Relaxed structures: I4/mmm BaO2(001) on I4/mmm SnF4(001)

5 cells of BaO2(001) on 4 of SnF4(001), with [2-10] along [100]; the film is strained by −4.1% and −4.1% in the plane and +2.1% along its normal. The learned potential PET-MAD placed the film on the substrate, for up to three pairs of terminations. DFT then relaxed up to 6 Å on each side of the interface, with the rest of the substrate held and the rest of the film rigid, and the same atoms of each slab alone.

The interface (30 Ba, 80 F, 60 O and 20 Sn atoms), relaxed in r2SCAN+rVV10:
190
Lattice="8.1294 0 0 0 8.1294 0 0 0 53.76" pbc="T T F"
F 4.053 0 6.845
F 8.118 0 6.845
F 4.053 4.065 6.845
F 8.118 4.065 6.845
F 4.063 2.03 8.707
F 8.128 2.03 8.707
F 2.028 4.061 8.708
Sn 4.061 4.061 8.722
F 6.093 4.061 8.708
Sn 8.126 4.061 8.722
F 4.063 6.095 8.707
F 8.128 6.095 8.707
F 2.028 8.126 8.708
Sn 4.061 8.126 8.722
F 6.093 8.126 8.708
Sn 8.126 8.126 8.722
F 4.061 0.003 10.613
F 8.125 0.003 10.613
F 4.061 4.067 10.613
F 8.125 4.067 10.613
F 2.03 2.034 10.746
F 6.095 2.034 10.746
F 2.03 6.099 10.746
F 6.095 6.099 10.746
F 2.032 0 12.637
F 6.097 0 12.637
F 0 2.032 12.637
Sn 2.032 2.032 12.637
F 4.065 2.032 12.637
Sn 6.097 2.032 12.637
F 2.032 4.065 12.637
F 6.097 4.065 12.637
F 0 6.097 12.637
Sn 2.032 6.097 12.637
F 4.065 6.097 12.637
Sn 6.097 6.097 12.637
F 0 0 14.54
F 4.065 0 14.54
F 2.032 2.032 14.537
F 6.097 2.032 14.537
F 0 4.065 14.54
F 4.065 4.065 14.54
F 2.032 6.097 14.537
F 6.097 6.097 14.537
Sn 0 0 16.44
F 2.032 0 16.44
Sn 4.065 0 16.44
F 6.097 0 16.44
F 0 2.032 16.44
F 4.065 2.032 16.44
Sn 0 4.065 16.44
F 2.032 4.065 16.44
Sn 4.065 4.065 16.44
F 6.097 4.065 16.44
F 0 6.097 16.44
F 4.065 6.097 16.44
F 0 0 18.34
F 4.065 0 18.34
F 2.032 2.032 18.343
F 6.097 2.032 18.343
F 0 4.065 18.34
F 4.065 4.065 18.34
F 2.032 6.097 18.343
F 6.097 6.097 18.343
F 2.032 0 20.243
F 6.097 0 20.243
F 0 2.032 20.243
Sn 2.032 2.032 20.243
F 4.065 2.032 20.243
Sn 6.097 2.032 20.243
F 2.032 4.065 20.243
F 6.097 4.065 20.243
F 0 6.097 20.243
Sn 2.032 6.097 20.243
F 4.065 6.097 20.243
Sn 6.097 6.097 20.243
F 4.057 0.103 22.143
F 2.03 2.043 22.148
F 6.098 2.046 22.148
F 4.11 4.08 22.14
F 2.031 6.106 22.145
F 6.093 6.099 22.148
F 8.049 0.008 22.161
F 0.026 4.038 22.16
Sn 3.982 0.11 24.031
Sn 0.072 4.046 24.049
Sn 4.137 4.177 24.026
F 4.067 6.208 24.034
F 1.948 0.042 24.057
F 2.103 4.09 24.106
F 8.113 6.077 24.101
Sn 8.05 8.11 24.051
F 6.019 0.057 24.203
F 8.115 2.013 24.188
F 4.08 2.141 24.208
F 6.169 4.068 24.161
F 3.821 0.069 25.923
F 0.174 4.056 25.948
F 4.171 4.355 25.915
F 8.07 8.009 25.95
O 1.926 6.5 28.041
O 5.209 0.017 28.116
O 0.295 1.642 28.097
O 3.55 3.221 28.119
O 6.787 4.88 28.089
Ba 1.097 4.072 28.746
Ba 4.356 5.682 28.712
Ba 2.749 0.792 28.759
Ba 7.636 7.327 28.761
Ba 5.993 2.449 28.86
O 1.941 6.49 29.529
O 0.322 1.641 29.578
O 3.526 3.236 29.594
O 6.778 4.91 29.57
O 5.199 8.113 29.591
O 2.74 0.823 31.535
O 5.991 2.452 31.538
O 1.105 4.079 31.535
O 4.362 5.7 31.534
O 7.62 7.334 31.535
Ba 1.927 6.514 32.249
Ba 5.177 0.008 32.263
Ba 0.304 1.639 32.264
Ba 3.546 3.265 32.262
Ba 6.801 4.896 32.26
O 2.738 0.825 33.015
O 5.99 2.45 33.015
O 1.112 4.076 33.015
O 4.364 5.702 33.015
O 7.615 7.328 33.015
O 5.177 0.012 35
O 0.3 1.638 35
O 3.551 3.264 35
O 6.803 4.89 35
O 1.925 6.516 35
Ba 2.739 0.826 35.747
Ba 5.99 2.451 35.747
Ba 1.113 4.077 35.747
Ba 4.364 5.703 35.747
Ba 7.616 7.329 35.747
O 5.177 0.012 36.493
O 0.299 1.638 36.493
O 3.551 3.264 36.493
O 6.803 4.889 36.493
O 1.925 6.515 36.493
O 2.738 0.825 38.478
O 5.99 2.451 38.478
O 1.113 4.077 38.478
O 4.364 5.703 38.478
O 7.616 7.329 38.478
Ba 5.177 0.012 39.225
Ba 0.3 1.638 39.225
Ba 3.551 3.264 39.225
Ba 6.803 4.89 39.225
Ba 1.926 6.516 39.225
O 2.738 0.825 39.972
O 5.99 2.45 39.972
O 1.112 4.076 39.972
O 4.364 5.702 39.972
O 7.615 7.328 39.972
O 5.177 0.012 41.956
O 0.3 1.638 41.956
O 3.551 3.264 41.956
O 6.803 4.89 41.956
O 1.925 6.516 41.956
Ba 2.736 0.822 42.691
Ba 5.988 2.448 42.691
Ba 1.111 4.074 42.691
Ba 4.362 5.7 42.691
Ba 7.614 7.326 42.691
O 5.176 0.013 43.439
O 0.298 1.639 43.439
O 3.55 3.264 43.439
O 6.801 4.89 43.439
O 1.924 6.516 43.439
O 2.736 0.817 45.411
O 5.988 2.443 45.411
O 1.11 4.069 45.411
O 4.362 5.694 45.411
O 7.614 7.32 45.411
Ba 5.176 0 46.148
Ba 0.299 1.626 46.148
Ba 3.551 3.252 46.148
Ba 6.802 4.878 46.148
Ba 1.925 6.504 46.148
O 2.737 0.815 46.905
O 5.988 2.441 46.905
O 1.111 4.066 46.905
O 4.362 5.692 46.905
O 7.614 7.318 46.905

The strained slab of I4/mmm BaO2(001) alone (30 Ba and 60 O atoms), relaxed in r2SCAN+rVV10:
90
Lattice="8.1294 0 0 0 8.1294 0 0 0 32" pbc="T T F"
O 5.168 0.034 6.582
O 0.29 1.659 6.582
O 3.543 3.285 6.582
O 6.795 4.91 6.582
O 1.916 6.537 6.582
Ba 2.731 0.846 7.339
Ba 5.984 2.471 7.341
Ba 1.106 4.098 7.338
Ba 4.357 5.723 7.338
Ba 7.609 7.349 7.339
O 5.168 0.035 8.075
O 0.291 1.662 8.076
O 3.542 3.288 8.075
O 6.795 4.914 8.076
O 1.917 6.54 8.075
O 2.731 0.857 10.047
O 5.982 2.482 10.046
O 1.105 4.108 10.046
O 4.356 5.734 10.047
O 7.608 7.361 10.047
Ba 5.171 0.04 10.793
Ba 0.294 1.666 10.794
Ba 3.545 3.292 10.793
Ba 6.797 4.918 10.792
Ba 1.919 6.544 10.792
O 2.733 0.857 11.529
O 5.984 2.483 11.529
O 1.107 4.109 11.529
O 4.359 5.734 11.529
O 7.61 7.36 11.529
O 5.172 0.044 13.513
O 0.294 1.67 13.513
O 3.546 3.296 13.513
O 6.798 4.922 13.513
O 1.92 6.548 13.513
Ba 2.733 0.858 14.26
Ba 5.985 2.483 14.26
Ba 1.108 4.109 14.26
Ba 4.359 5.735 14.26
Ba 7.611 7.361 14.26
O 5.171 0.044 15.007
O 0.294 1.67 15.007
O 3.546 3.296 15.007
O 6.797 4.921 15.007
O 1.92 6.547 15.007
O 2.733 0.857 16.992
O 5.985 2.483 16.992
O 1.107 4.109 16.992
O 4.359 5.735 16.992
O 7.611 7.361 16.992
Ba 5.172 0.045 17.739
Ba 0.295 1.671 17.739
Ba 3.546 3.296 17.739
Ba 6.798 4.922 17.739
Ba 1.921 6.548 17.739
O 2.733 0.857 18.485
O 5.984 2.483 18.485
O 1.107 4.109 18.485
O 4.359 5.734 18.485
O 7.61 7.36 18.485
O 5.172 0.044 20.47
O 0.294 1.67 20.47
O 3.546 3.296 20.47
O 6.798 4.922 20.47
O 1.92 6.548 20.47
Ba 2.731 0.854 21.204
Ba 5.983 2.48 21.204
Ba 1.106 4.106 21.204
Ba 4.357 5.732 21.204
Ba 7.609 7.358 21.204
O 5.17 0.045 21.952
O 0.293 1.671 21.952
O 3.545 3.297 21.952
O 6.796 4.922 21.952
O 1.919 6.548 21.952
O 2.731 0.849 23.925
O 5.983 2.475 23.925
O 1.105 4.101 23.925
O 4.357 5.726 23.925
O 7.609 7.352 23.925
Ba 5.171 0.033 24.661
Ba 0.294 1.658 24.661
Ba 3.546 3.284 24.661
Ba 6.797 4.91 24.661
Ba 1.92 6.536 24.661
O 2.732 0.847 25.418
O 5.983 2.473 25.418
O 1.106 4.098 25.418
O 4.357 5.724 25.418
O 7.609 7.35 25.418
